Relaxed surfaces of SrCaO2 (P4/mmm)

Miller indices refer to the conventional cell with roughly a = 3.6 Å, c = 5.0 Å. A slab's termination, or an adsorbate's site, needn't be the most stable one. Unless it was free, the lattice is the bulk crystal's, which may come from another functional.

A (110) slab (6 Ca, 12 O and 6 Sr atoms), relaxed in r2SCAN:
24
Lattice="4.993 0 0 0 4.9976 0 0 0 27.894" pbc="T T F"
Sr 0 2.499 7.623
O 0 0 7.705
Ca 2.497 0 7.884
O 2.497 2.499 7.906
O 0 2.499 10.15
Sr 0 0 10.201
O 2.497 0 10.226
Ca 2.497 2.499 10.213
O 0 0 12.702
Ca 2.497 0 12.716
Sr 0 2.499 12.685
O 2.497 2.499 12.723
Sr 0 0 15.209
O 2.497 0 15.171
O 0 2.499 15.192
Ca 2.497 2.499 15.178
O 0 0 17.744
Ca 2.497 0 17.681
Sr 0 2.499 17.693
O 2.497 2.499 17.668
O 2.497 0 19.988
Ca 2.497 2.499 20.01
O 0 2.499 20.189
Sr 0 0 20.271

A (001) slab (3 Ca, 6 O and 3 Sr atoms), relaxed in r2SCAN with the first 4 atoms held:
12
Lattice="3.5338 0 0 0 3.5338 0 0 0 27.8825" pbc="T T F"
Sr 0 0 12.693
O 1.767 1.767 12.693
O 0 0 15.19
Ca 1.767 1.767 15.19
Sr 0 0 7.729
O 1.767 1.767 7.855
O 0 0 10.172
Ca 1.767 1.767 10.199
Sr 0 0 17.691
O 1.767 1.767 17.699
Ca 1.767 1.767 20.133
O 0 0 20.156
